Relaxed structures from a DFT study of an adlayer of CH3 on N/Ti-terminated TiN(100)

They can include metastable forms and reference structures, such as a clean host or a free molecule. Learned potentials proposed many of the starting structures, and made any amorphous part.

A slab (C8H24N48Ti48), relaxed in rev-vdW-DF2 with the first 48 atoms held:
128
Lattice="10.7848 0 0 -4.148 9.9552 0 0 0 22.5" pbc="T T F"
N 0.01 0 6
Ti 2.084 0.415 6
N 4.158 0.83 6
Ti 6.232 1.244 6
N 8.306 1.659 6
Ti -0.405 2.074 6
N 1.669 2.489 6
Ti 3.743 2.904 6
N 5.817 3.318 6
Ti 7.891 3.733 6
N -0.82 4.148 6
Ti 1.254 4.563 6
N 3.328 4.978 6
Ti 5.402 5.392 6
N 7.476 5.807 6
Ti -1.234 6.222 6
N 0.84 6.637 6
Ti 2.914 7.052 6
N 4.988 7.466 6
Ti 7.062 7.881 6
N -1.649 8.296 6
Ti 0.425 8.711 6
N 2.499 9.126 6
Ti 4.573 9.54 6
Ti 0.01 0 8.115
N 2.084 0.415 8.115
Ti 4.158 0.83 8.115
N 6.232 1.244 8.115
Ti 8.306 1.659 8.115
N -0.405 2.074 8.115
Ti 1.669 2.489 8.115
N 3.743 2.904 8.115
Ti 5.817 3.318 8.115
N 7.891 3.733 8.115
Ti -0.82 4.148 8.115
N 1.254 4.563 8.115
Ti 3.328 4.978 8.115
N 5.402 5.392 8.115
Ti 7.476 5.807 8.115
N -1.234 6.222 8.115
Ti 0.84 6.637 8.115
N 2.914 7.052 8.115
Ti 4.988 7.466 8.115
N 7.062 7.881 8.115
Ti -1.649 8.296 8.115
N 0.425 8.711 8.115
Ti 2.499 9.126 8.115
N 4.573 9.54 8.115
Ti 2.076 0.445 10.229
N 4.156 0.83 10.236
Ti 6.232 1.244 10.215
N 8.307 1.658 10.236
Ti -0.398 2.042 10.228
Ti 3.711 2.898 10.228
Ti 7.891 3.733 10.215
Ti 1.286 4.567 10.228
Ti 5.394 5.423 10.229
N 7.474 5.808 10.236
Ti -1.235 6.221 10.215
N 0.841 6.635 10.236
Ti 2.921 7.02 10.228
Ti 7.029 7.876 10.228
Ti 0.424 8.71 10.215
Ti 4.604 9.545 10.228
N 1.659 2.495 10.26
N 5.809 3.323 10.257
N -0.813 4.143 10.257
N 3.338 4.971 10.26
N 4.978 7.472 10.26
N -1.657 8.3 10.257
N 2.506 9.12 10.257
N -4.129 9.949 10.26
Ti 5.833 3.306 12.232
Ti -0.837 4.158 12.232
Ti -1.633 8.284 12.232
Ti 2.481 9.136 12.232
N 2.105 0.423 12.334
N 6.231 1.243 12.305
N -0.427 2.064 12.334
N 3.742 2.88 12.334
N 7.89 3.732 12.305
N 1.254 4.585 12.334
N 5.423 5.401 12.334
N -1.235 6.221 12.305
N 2.891 7.041 12.334
N 7.06 7.857 12.334
N 0.424 8.71 12.305
N 4.572 9.563 12.334
Ti 4.155 0.83 12.527
Ti 8.307 1.657 12.527
Ti 1.653 2.498 12.537
Ti 3.343 4.967 12.537
Ti 7.474 5.807 12.527
Ti 0.84 6.635 12.527
Ti 4.972 7.476 12.537
Ti -4.124 9.944 12.537
C 4.391 0.671 14.641
C 8.071 1.814 14.641
C 1.306 2.73 14.638
C 3.692 4.734 14.638
C 7.709 5.649 14.641
C 0.605 6.791 14.641
C 4.625 7.708 14.638
C -3.775 9.712 14.638
H 5.276 0.08 14.929
H 1.336 0.187 14.938
H 0.343 2.3 14.937
H 7.19 2.41 14.931
H 3.665 3.68 14.936
H 1.333 3.784 14.938
H 8.595 5.058 14.93
H 4.655 5.164 14.937
H 3.662 7.277 14.937
H -0.276 7.388 14.931
H 6.985 8.657 14.936
H 4.651 8.762 14.938
H 3.507 0.189 15.091
H 7.958 0.812 15.09
H 4.499 1.673 15.092
H 8.959 2.29 15.092
H 6.825 5.166 15.091
H 0.491 5.789 15.09
H 7.816 6.651 15.092
H 1.493 7.267 15.092
H 10.364 0.284 15.192
H 2.1 2.201 15.19
H 2.898 5.262 15.192
H 5.418 7.179 15.19

A slab (C8H24N48Ti48), relaxed in rev-vdW-DF2 with the first 48 atoms held:
128
Lattice="10.7848 0 0 -4.148 9.9552 0 0 0 22.5" pbc="T T F"
N 0.01 0 6
Ti 2.084 0.415 6
N 4.158 0.83 6
Ti 6.232 1.244 6
N 8.306 1.659 6
Ti -0.405 2.074 6
N 1.669 2.489 6
Ti 3.743 2.904 6
N 5.817 3.318 6
Ti 7.891 3.733 6
N -0.82 4.148 6
Ti 1.254 4.563 6
N 3.328 4.978 6
Ti 5.402 5.392 6
N 7.476 5.807 6
Ti -1.234 6.222 6
N 0.84 6.637 6
Ti 2.914 7.052 6
N 4.988 7.466 6
Ti 7.062 7.881 6
N -1.649 8.296 6
Ti 0.425 8.711 6
N 2.499 9.126 6
Ti 4.573 9.54 6
Ti 0.01 0 8.115
N 2.084 0.415 8.115
Ti 4.158 0.83 8.115
N 6.232 1.244 8.115
Ti 8.306 1.659 8.115
N -0.405 2.074 8.115
Ti 1.669 2.489 8.115
N 3.743 2.904 8.115
Ti 5.817 3.318 8.115
N 7.891 3.733 8.115
Ti -0.82 4.148 8.115
N 1.254 4.563 8.115
Ti 3.328 4.978 8.115
N 5.402 5.392 8.115
Ti 7.476 5.807 8.115
N -1.234 6.222 8.115
Ti 0.84 6.637 8.115
N 2.914 7.052 8.115
Ti 4.988 7.466 8.115
N 7.062 7.881 8.115
Ti -1.649 8.296 8.115
N 0.425 8.711 8.115
Ti 2.499 9.126 8.115
N 4.573 9.54 8.115
Ti 2.076 0.446 10.228
N 4.157 0.83 10.236
Ti 6.232 1.244 10.214
N 8.307 1.659 10.235
Ti -0.397 2.043 10.228
Ti 3.711 2.898 10.228
Ti 7.891 3.733 10.214
Ti 1.286 4.568 10.228
Ti 5.395 5.424 10.228
N 7.475 5.808 10.236
Ti -1.234 6.222 10.214
N 0.84 6.636 10.235
Ti 2.921 7.021 10.228
Ti 7.03 7.876 10.228
Ti 0.425 8.711 10.214
Ti 4.604 9.546 10.228
N 1.659 2.495 10.26
N 5.809 3.324 10.257
N -0.812 4.143 10.257
N 3.338 4.971 10.261
N 4.978 7.473 10.26
N -1.657 8.301 10.257
N 2.507 9.12 10.257
N -4.128 9.949 10.26
Ti 5.832 3.309 12.232
Ti -0.835 4.158 12.232
Ti -1.635 8.286 12.232
Ti 2.484 9.136 12.232
N 2.106 0.424 12.334
N 6.232 1.244 12.306
N -0.427 2.065 12.334
N 3.743 2.88 12.334
N 7.891 3.733 12.306
N 1.254 4.587 12.334
N 5.424 5.402 12.334
N -1.234 6.222 12.306
N 2.891 7.042 12.334
N 7.061 7.857 12.334
N 0.425 8.711 12.306
N 4.573 9.565 12.334
Ti 4.158 0.83 12.527
Ti 8.306 1.659 12.527
Ti 1.657 2.497 12.537
Ti 3.341 4.97 12.536
Ti 7.476 5.807 12.528
Ti 0.839 6.637 12.528
Ti 4.975 7.475 12.536
Ti -4.125 9.947 12.537
C 4.393 0.674 14.642
C 8.072 1.815 14.642
C 1.308 2.731 14.637
C 3.692 4.737 14.636
C 7.711 5.651 14.642
C 0.605 6.794 14.643
C 4.627 7.708 14.636
C -3.775 9.715 14.636
H 5.278 0.083 14.931
H 1.337 0.19 14.934
H 0.345 2.303 14.935
H 7.186 2.405 14.932
H 3.665 3.682 14.935
H 1.335 3.786 14.935
H 8.597 5.062 14.931
H 4.656 5.166 14.934
H 3.664 7.278 14.934
H -0.282 7.382 14.932
H 6.985 8.66 14.935
H 4.653 8.762 14.934
H 3.508 0.19 15.091
H 7.966 0.812 15.091
H 4.499 1.676 15.091
H 8.956 2.299 15.092
H 6.827 5.167 15.092
H 0.5 5.791 15.092
H 7.817 6.654 15.091
H 1.488 7.279 15.092
H 10.365 0.288 15.19
H 2.101 2.202 15.191
H 2.899 5.266 15.19
H 5.42 7.179 15.19

A slab (C9H27N48Ti48), relaxed in rev-vdW-DF2 with the first 48 atoms held:
132
Lattice="10.7848 0 0 -4.148 9.9552 0 0 0 22.5" pbc="T T F"
N 0.01 0 6
Ti 2.084 0.415 6
N 4.158 0.83 6
Ti 6.232 1.244 6
N 8.306 1.659 6
Ti -0.405 2.074 6
N 1.669 2.489 6
Ti 3.743 2.904 6
N 5.817 3.318 6
Ti 7.891 3.733 6
N -0.82 4.148 6
Ti 1.254 4.563 6
N 3.328 4.978 6
Ti 5.402 5.392 6
N 7.476 5.807 6
Ti -1.234 6.222 6
N 0.84 6.637 6
Ti 2.914 7.052 6
N 4.988 7.466 6
Ti 7.062 7.881 6
N -1.649 8.296 6
Ti 0.425 8.711 6
N 2.499 9.126 6
Ti 4.573 9.54 6
Ti 0.01 0 8.115
N 2.084 0.415 8.115
Ti 4.158 0.83 8.115
N 6.232 1.244 8.115
Ti 8.306 1.659 8.115
N -0.405 2.074 8.115
Ti 1.669 2.489 8.115
N 3.743 2.904 8.115
Ti 5.817 3.318 8.115
N 7.891 3.733 8.115
Ti -0.82 4.148 8.115
N 1.254 4.563 8.115
Ti 3.328 4.978 8.115
N 5.402 5.392 8.115
Ti 7.476 5.807 8.115
N -1.234 6.222 8.115
Ti 0.84 6.637 8.115
N 2.914 7.052 8.115
Ti 4.988 7.466 8.115
N 7.062 7.881 8.115
Ti -1.649 8.296 8.115
N 0.425 8.711 8.115
Ti 2.499 9.126 8.115
N 4.573 9.54 8.115
N 0.01 0.008 10.246
Ti 2.093 0.413 10.243
Ti 6.192 1.224 10.224
Ti -0.355 2.076 10.223
Ti 3.74 2.859 10.224
N 5.815 3.316 10.226
Ti 7.898 3.734 10.207
N -0.825 4.147 10.245
Ti 1.22 4.555 10.223
Ti 5.4 5.399 10.207
Ti -1.197 6.237 10.225
N 0.847 6.64 10.246
Ti 2.896 7.098 10.223
N 4.989 7.461 10.245
Ti 7.061 7.921 10.224
Ti 0.42 8.719 10.243
Ti 4.579 9.506 10.223
N 4.15 0.818 10.266
N 8.307 1.654 10.262
N 1.678 2.491 10.261
N 3.323 4.977 10.262
N 7.482 5.816 10.253
N -1.651 8.294 10.265
N 2.498 9.135 10.261
Ti 8.303 1.674 12.228
Ti 3.343 4.98 12.228
Ti 7.469 5.796 12.226
N 6.229 1.261 12.331
N -0.399 2.093 12.326
N 3.759 2.907 12.331
N 7.874 3.73 12.278
N 1.243 4.574 12.295
N 5.406 5.376 12.278
N -1.225 6.208 12.318
N 2.929 7.064 12.326
N 7.045 7.884 12.318
N 4.588 9.534 12.295
N 2.064 0.411 12.351
N 0.429 8.691 12.351
Ti -0.002 0.011 12.515
Ti 4.153 0.822 12.526
Ti 5.822 3.325 12.515
Ti -0.846 4.143 12.522
Ti 0.854 6.63 12.515
Ti 4.992 7.441 12.521
Ti 1.674 2.524 12.552
Ti -1.666 8.271 12.566
Ti 2.529 9.143 12.553
C 10.571 0.204 14.629
C 3.992 0.581 14.647
C 1.902 2.99 14.629
C 5.959 3.534 14.629
C -1.299 3.97 14.605
C 1.114 6.509 14.63
C 5.008 6.958 14.606
C -1.962 7.827 14.621
C 2.871 9.535 14.629
H 8.887 3.076 14.847
H 4.415 6.059 14.848
H -2.564 6.924 14.819
H 9.857 0.988 14.928
H 1.693 4.042 14.853
H 6.543 4.412 14.944
H 2.112 6.152 14.929
H 3.924 9.743 14.853
H 6.417 0.427 14.975
H 0.765 0.481 15.047
H 2.95 0.617 14.983
H 2.914 2.756 14.976
H -1.873 4.845 14.955
H 6.036 6.768 14.956
H 0.992 7.519 15.046
H 0.28 9.588 14.984
H 4.542 1.406 15.124
H 6.437 2.64 15.065
H 4.95 3.631 15.063
H 0.352 5.859 15.08
H -0.986 7.683 15.1
H -2.472 8.672 15.099
H 6.116 9.207 15.08
H 1.189 2.377 15.2
H -0.368 3.916 15.185
H 4.596 7.795 15.184
H 2.576 8.643 15.201

A slab (C9H27N48Ti48), relaxed in rev-vdW-DF2 with the first 48 atoms held:
132
Lattice="10.7848 0 0 -4.148 9.9552 0 0 0 22.5" pbc="T T F"
N 0.01 0 6
Ti 2.084 0.415 6
N 4.158 0.83 6
Ti 6.232 1.244 6
N 8.306 1.659 6
Ti -0.405 2.074 6
N 1.669 2.489 6
Ti 3.743 2.904 6
N 5.817 3.318 6
Ti 7.891 3.733 6
N -0.82 4.148 6
Ti 1.254 4.563 6
N 3.328 4.978 6
Ti 5.402 5.392 6
N 7.476 5.807 6
Ti -1.234 6.222 6
N 0.84 6.637 6
Ti 2.914 7.052 6
N 4.988 7.466 6
Ti 7.062 7.881 6
N -1.649 8.296 6
Ti 0.425 8.711 6
N 2.499 9.126 6
Ti 4.573 9.54 6
Ti 0.01 0 8.115
N 2.084 0.415 8.115
Ti 4.158 0.83 8.115
N 6.232 1.244 8.115
Ti 8.306 1.659 8.115
N -0.405 2.074 8.115
Ti 1.669 2.489 8.115
N 3.743 2.904 8.115
Ti 5.817 3.318 8.115
N 7.891 3.733 8.115
Ti -0.82 4.148 8.115
N 1.254 4.563 8.115
Ti 3.328 4.978 8.115
N 5.402 5.392 8.115
Ti 7.476 5.807 8.115
N -1.234 6.222 8.115
Ti 0.84 6.637 8.115
N 2.914 7.052 8.115
Ti 4.988 7.466 8.115
N 7.062 7.881 8.115
Ti -1.649 8.296 8.115
N 0.425 8.711 8.115
Ti 2.499 9.126 8.115
N 4.573 9.54 8.115
N 0.015 0.001 10.245
Ti 2.077 0.414 10.207
N 4.16 0.832 10.226
Ti 6.235 1.289 10.224
Ti -0.455 2.072 10.223
Ti 3.783 2.923 10.224
Ti 7.882 3.735 10.243
N -0.82 4.14 10.246
Ti 1.248 4.597 10.223
Ti 5.407 5.384 10.243
Ti -1.234 6.182 10.225
N 0.838 6.642 10.245
Ti 2.931 7.005 10.223
N 4.98 7.463 10.246
Ti 7.024 7.866 10.224
Ti 0.427 8.704 10.207
Ti 4.607 9.548 10.223
N 8.297 1.657 10.261
N 1.668 2.494 10.262
N 5.825 3.33 10.266
N 3.33 4.968 10.261
N 7.478 5.809 10.265
N -1.655 8.287 10.253
N 2.504 9.126 10.262
Ti 1.672 2.474 12.228
Ti -1.642 8.307 12.226
Ti 2.485 9.123 12.228
N 2.101 0.418 12.277
N 6.215 1.24 12.331
N -0.41 2.055 12.326
N 3.746 2.887 12.331
N 1.239 4.569 12.295
N -1.218 6.219 12.318
N 2.899 7.039 12.326
N 7.053 7.895 12.318
N 0.421 8.727 12.277
N 4.584 9.529 12.295
N 7.911 3.736 12.351
N 5.398 5.411 12.351
Ti 0.035 0.005 12.521
Ti 4.153 0.823 12.515
Ti 5.822 3.326 12.526
Ti -0.808 4.137 12.515
Ti 0.835 6.663 12.522
Ti 4.973 7.473 12.515
Ti 8.301 1.625 12.552
Ti 3.298 4.96 12.553
Ti 7.493 5.832 12.565
C 0.488 0.181 14.605
C 4.013 0.614 14.629
C 8.071 1.159 14.628
C 5.984 3.567 14.647
C -0.594 3.945 14.629
C 2.958 4.568 14.629
C 7.789 6.276 14.621
C 0.821 7.147 14.606
C 4.715 7.597 14.63
H 1.093 1.071 14.845
H -2.396 7.18 14.819
H 1.412 8.046 14.847
H 8.289 0.109 14.853
H 0.119 3.161 14.928
H 1.905 4.362 14.855
H 3.717 7.956 14.928
H -0.721 9.692 14.943
H 7.055 1.383 14.972
H 7.025 3.529 14.984
H 3.559 3.72 14.974
H 9.212 3.67 15.048
H 5.548 4.514 14.984
H 4.835 6.588 15.049
H -0.207 7.336 14.957
H -3.093 9.258 14.957
H 5.021 0.516 15.065
H 3.534 1.507 15.064
H 5.434 2.741 15.124
H -0.286 4.898 15.079
H 8.301 5.431 15.099
H 6.813 6.418 15.1
H 5.477 8.247 15.079
H 10.341 0.244 15.183
H 8.776 1.779 15.201
H 3.256 5.46 15.201
H 1.235 6.31 15.184

A slab (C9H27N48Ti48), relaxed in rev-vdW-DF2 with the first 48 atoms held:
132
Lattice="10.7848 0 0 -4.148 9.9552 0 0 0 22.5" pbc="T T F"
N 0.01 0 6
Ti 2.084 0.415 6
N 4.158 0.83 6
Ti 6.232 1.244 6
N 8.306 1.659 6
Ti -0.405 2.074 6
N 1.669 2.489 6
Ti 3.743 2.904 6
N 5.817 3.318 6
Ti 7.891 3.733 6
N -0.82 4.148 6
Ti 1.254 4.563 6
N 3.328 4.978 6
Ti 5.402 5.392 6
N 7.476 5.807 6
Ti -1.234 6.222 6
N 0.84 6.637 6
Ti 2.914 7.052 6
N 4.988 7.466 6
Ti 7.062 7.881 6
N -1.649 8.296 6
Ti 0.425 8.711 6
N 2.499 9.126 6
Ti 4.573 9.54 6
Ti 0.01 0 8.115
N 2.084 0.415 8.115
Ti 4.158 0.83 8.115
N 6.232 1.244 8.115
Ti 8.306 1.659 8.115
N -0.405 2.074 8.115
Ti 1.669 2.489 8.115
N 3.743 2.904 8.115
Ti 5.817 3.318 8.115
N 7.891 3.733 8.115
Ti -0.82 4.148 8.115
N 1.254 4.563 8.115
Ti 3.328 4.978 8.115
N 5.402 5.392 8.115
Ti 7.476 5.807 8.115
N -1.234 6.222 8.115
Ti 0.84 6.637 8.115
N 2.914 7.052 8.115
Ti 4.988 7.466 8.115
N 7.062 7.881 8.115
Ti -1.649 8.296 8.115
N 0.425 8.711 8.115
Ti 2.499 9.126 8.115
N 4.573 9.54 8.115
N 0.01 0.002 10.244
Ti 2.08 0.46 10.221
N 4.158 0.83 10.235
Ti 6.23 1.209 10.225
Ti -0.394 2.083 10.238
Ti 3.701 2.89 10.222
Ti 7.933 3.736 10.219
Ti 1.251 4.548 10.237
N 3.326 4.976 10.243
Ti 5.403 5.39 10.208
N 7.477 5.806 10.233
Ti -1.219 6.18 10.218
Ti 2.874 7.044 10.226
Ti 7.063 7.881 10.207
Ti 0.458 8.727 10.225
Ti 4.564 9.579 10.225
N 8.304 1.667 10.255
N 1.66 2.493 10.264
N 5.818 3.312 10.26
N -0.81 4.143 10.261
N 0.832 6.636 10.259
N 4.979 7.472 10.256
N -1.642 8.298 10.258
N 2.51 9.118 10.27
Ti 5.81 3.33 12.223
Ti 5.006 7.454 12.23
Ti -1.662 8.297 12.22
N 2.094 0.399 12.322
N 6.222 1.235 12.306
N 3.75 2.898 12.332
N 7.881 3.756 12.323
N 5.407 5.387 12.282
N -1.258 6.229 12.316
N 2.903 7.025 12.311
N 7.068 7.875 12.276
N 0.43 8.732 12.304
N 4.595 9.558 12.31
N -0.42 2.063 12.364
N 1.267 4.571 12.37
Ti 4.188 0.81 12.531
Ti 8.293 1.671 12.527
Ti 1.683 2.477 12.544
Ti -0.834 4.158 12.532
Ti 3.334 4.99 12.521
Ti 7.461 5.816 12.515
Ti 0.821 6.647 12.535
Ti 6.639 9.94 12.53
Ti 2.543 9.097 12.56
C 4.326 0.769 14.646
C 7.872 1.847 14.621
C -0.835 4.272 14.647
C 3.684 5.054 14.626
C 7.121 6.042 14.61
C 0.5 7.044 14.615
C 3.131 8.72 14.613
C 6.706 9.526 14.618
C 1.636 2.326 14.651
H 3.205 7.646 14.822
H 7.021 1.239 14.934
H 7.667 2.893 14.894
H 6.197 6.584 14.859
H -0.538 6.809 14.888
H 0.707 8.079 14.897
H 6.055 8.698 14.93
H 4.08 9.204 14.862
H -3.052 9.268 14.932
H 5.292 0.407 15.007
H 2.006 1.359 14.996
H 4.172 1.784 15.042
H 0.609 2.443 15.004
H -1.079 3.282 15.041
H 4.247 4.162 14.953
H 0.166 4.549 14.994
H -1.559 4.986 15.049
H 4.254 5.934 14.953
H 3.545 0.112 15.065
H 2.252 3.119 15.092
H 7.054 5.047 15.083
H 7.954 6.596 15.072
H 10.554 0.474 15.168
H 8.754 1.512 15.192
H 2.718 5.063 15.154
H 1.157 6.386 15.206
H 2.375 9.113 15.306

A slab (C9H27N48Ti48), relaxed in rev-vdW-DF2 with the first 48 atoms held:
132
Lattice="10.7848 0 0 -4.148 9.9552 0 0 0 22.5" pbc="T T F"
N 0.01 0 6
Ti 2.084 0.415 6
N 4.158 0.83 6
Ti 6.232 1.244 6
N 8.306 1.659 6
Ti -0.405 2.074 6
N 1.669 2.489 6
Ti 3.743 2.904 6
N 5.817 3.318 6
Ti 7.891 3.733 6
N -0.82 4.148 6
Ti 1.254 4.563 6
N 3.328 4.978 6
Ti 5.402 5.392 6
N 7.476 5.807 6
Ti -1.234 6.222 6
N 0.84 6.637 6
Ti 2.914 7.052 6
N 4.988 7.466 6
Ti 7.062 7.881 6
N -1.649 8.296 6
Ti 0.425 8.711 6
N 2.499 9.126 6
Ti 4.573 9.54 6
Ti 0.01 0 8.115
N 2.084 0.415 8.115
Ti 4.158 0.83 8.115
N 6.232 1.244 8.115
Ti 8.306 1.659 8.115
N -0.405 2.074 8.115
Ti 1.669 2.489 8.115
N 3.743 2.904 8.115
Ti 5.817 3.318 8.115
N 7.891 3.733 8.115
Ti -0.82 4.148 8.115
N 1.254 4.563 8.115
Ti 3.328 4.978 8.115
N 5.402 5.392 8.115
Ti 7.476 5.807 8.115
N -1.234 6.222 8.115
Ti 0.84 6.637 8.115
N 2.914 7.052 8.115
Ti 4.988 7.466 8.115
N 7.062 7.881 8.115
Ti -1.649 8.296 8.115
N 0.425 8.711 8.115
Ti 2.499 9.126 8.115
N 4.573 9.54 8.115
N 0.01 0 10.228
Ti 2.084 0.455 10.223
Ti 6.197 1.235 10.225
Ti -0.36 2.083 10.224
Ti 3.748 2.868 10.226
N 5.817 3.318 10.226
Ti 7.884 3.772 10.223
Ti 1.23 4.551 10.224
Ti 5.442 5.4 10.223
Ti -1.227 6.185 10.219
N 0.839 6.637 10.228
Ti 2.904 7.096 10.224
Ti 7.025 7.874 10.219
Ti 0.461 8.726 10.223
Ti 4.572 9.513 10.224
N 4.153 0.822 10.259
N 8.308 1.663 10.277
N 1.68 2.499 10.254
N -0.823 4.137 10.272
N 3.331 4.981 10.278
N 7.484 5.819 10.259
N 4.979 7.458 10.274
N -1.649 8.297 10.269
N 2.504 9.139 10.254
Ti 8.315 1.673 12.249
Ti -1.649 8.297 12.23
N 2.067 0.412 12.321
N 6.229 1.26 12.323
N -0.378 2.049 12.3
N 3.76 2.907 12.324
N 7.861 3.751 12.289
N 1.255 4.573 12.315
Ti 3.339 4.993 12.252
N 5.433 5.37 12.288
N -1.216 6.216 12.299
N 2.878 7.068 12.298
N 7.049 7.896 12.298
N 0.428 8.694 12.32
N 4.581 9.545 12.314
Ti 4.148 0.815 12.536
Ti 1.685 2.504 12.527
Ti 5.824 3.328 12.52
Ti -0.834 4.118 12.503
Ti 7.497 5.838 12.526
Ti 0.833 6.627 12.517
Ti 4.964 7.44 12.5
Ti 2.506 9.146 12.526
Ti 6.64 9.945 12.517
C -1.333 3.479 14.515
C 4.55 6.708 14.505
C 3.889 0.422 14.626
H 8.805 2.581 14.607
C 1.893 2.85 14.632
C 5.841 3.346 14.644
H 3.95 5.776 14.587
C 7.861 6.401 14.602
C 0.765 6.489 14.642
C 2.75 9.463 14.631
C 6.533 9.833 14.642
H -1.85 6.438 14.831
H 7.43 7.382 14.839
H 2.833 0.443 14.918
H 6.426 0.448 14.938
H 2.942 2.767 14.937
H 1.528 3.843 14.925
H 0.169 9.41 14.916
H 3.807 9.499 14.925
H 10.226 0.8 15.038
H 6.303 2.429 15.039
H 4.816 3.417 15.042
H 6.409 4.2 15.028
H 8.903 4.288 15.011
H 0.204 5.614 15.002
H 1.79 6.424 15.041
H 5.502 6.485 15
H 5.939 8.98 15.003
H -0.414 3.259 15.071
H 0.29 7.389 15.066
H 4.006 7.474 15.069
H -3.239 9.74 15.068
H 4.412 1.206 15.194
H 1.323 2.086 15.183
H 2.257 8.647 15.181
H 7.41 5.674 15.296

A slab (C10H30N48Ti48), relaxed in rev-vdW-DF2 with the first 48 atoms held:
136
Lattice="10.7848 0 0 -4.148 9.9552 0 0 0 22.5" pbc="T T F"
N 0.01 0 6
Ti 2.084 0.415 6
N 4.158 0.83 6
Ti 6.232 1.244 6
N 8.306 1.659 6
Ti -0.405 2.074 6
N 1.669 2.489 6
Ti 3.743 2.904 6
N 5.817 3.318 6
Ti 7.891 3.733 6
N -0.82 4.148 6
Ti 1.254 4.563 6
N 3.328 4.978 6
Ti 5.402 5.392 6
N 7.476 5.807 6
Ti -1.234 6.222 6
N 0.84 6.637 6
Ti 2.914 7.052 6
N 4.988 7.466 6
Ti 7.062 7.881 6
N -1.649 8.296 6
Ti 0.425 8.711 6
N 2.499 9.126 6
Ti 4.573 9.54 6
Ti 0.01 0 8.115
N 2.084 0.415 8.115
Ti 4.158 0.83 8.115
N 6.232 1.244 8.115
Ti 8.306 1.659 8.115
N -0.405 2.074 8.115
Ti 1.669 2.489 8.115
N 3.743 2.904 8.115
Ti 5.817 3.318 8.115
N 7.891 3.733 8.115
Ti -0.82 4.148 8.115
N 1.254 4.563 8.115
Ti 3.328 4.978 8.115
N 5.402 5.392 8.115
Ti 7.476 5.807 8.115
N -1.234 6.222 8.115
Ti 0.84 6.637 8.115
N 2.914 7.052 8.115
Ti 4.988 7.466 8.115
N 7.062 7.881 8.115
Ti -1.649 8.296 8.115
N 0.425 8.711 8.115
Ti 2.499 9.126 8.115
N 4.573 9.54 8.115
N 0.015 0.003 10.243
Ti 2.079 0.47 10.219
N 4.16 0.833 10.246
Ti 6.225 1.263 10.234
Ti -0.403 2.088 10.235
Ti 3.743 2.904 10.235
Ti 7.89 3.72 10.235
Ti 1.262 4.544 10.234
N 3.326 4.974 10.246
Ti 5.408 5.337 10.219
N 7.472 5.804 10.243
Ti -1.223 6.17 10.215
Ti 2.876 7.03 10.22
Ti 7.062 7.881 10.203
Ti 0.462 8.732 10.22
Ti 4.562 9.592 10.215
N 8.307 1.664 10.257
N 1.667 2.497 10.26
N 5.819 3.311 10.26
N -0.821 4.143 10.257
N 0.829 6.637 10.264
N 4.981 7.463 10.26
N -1.643 8.299 10.26
N 2.51 9.125 10.264
Ti 4.996 7.469 12.224
Ti -1.658 8.293 12.224
N 2.093 0.414 12.314
N -0.408 2.073 12.331
N 7.894 3.734 12.331
N 5.394 5.393 12.314
N -1.269 6.227 12.275
N 2.897 7.027 12.273
N 7.062 7.881 12.251
N 0.441 8.735 12.273
N 4.608 9.535 12.275
N 6.244 1.231 12.359
N 3.743 2.904 12.365
N 1.243 4.576 12.359
Ti 4.168 0.799 12.529
Ti 8.326 1.641 12.535
Ti 1.673 2.488 12.536
Ti 5.814 3.319 12.536
Ti -0.839 4.166 12.535
Ti 3.319 5.008 12.529
Ti 7.46 5.83 12.534
Ti 0.804 6.657 12.514
Ti 2.534 9.105 12.514
Ti -4.121 9.932 12.534
C 0.253 7.179 14.542
C 3.086 8.583 14.542
C 4.165 0.554 14.639
C 8.499 1.35 14.631
C 1.505 2.423 14.647
C 5.982 3.384 14.647
C -1.012 4.457 14.631
C 3.322 5.253 14.639
C 7.19 6.271 14.599
C -3.851 9.492 14.599
H -0.833 7.327 14.684
H 4.171 8.435 14.684
H 6.172 6.624 14.835
H -2.834 9.138 14.835
H 8.829 0.353 14.909
H 0.454 2.378 14.944
H 7.033 3.43 14.944
H -1.342 5.454 14.909
H 2.599 7.665 14.867
H 0.74 8.097 14.867
H 5.144 0.241 15.024
H 2.342 5.566 15.024
H 4.073 5.98 14.982
H -2.894 7.034 14.964
H 6.232 8.729 14.964
H -0.735 9.782 14.982
H 2.011 1.545 15.052
H 3.919 1.53 15.074
H 7.511 1.522 15.077
H 9.215 2.06 15.056
H 5.54 2.48 15.082
H 1.947 3.327 15.082
H 9.056 3.748 15.056
H -0.025 4.285 15.077
H 3.568 4.277 15.074
H 5.476 4.262 15.052
H 0.13 0.459 15.164
H 7.357 5.348 15.164
H 0.541 6.358 15.215
H 2.797 9.404 15.215
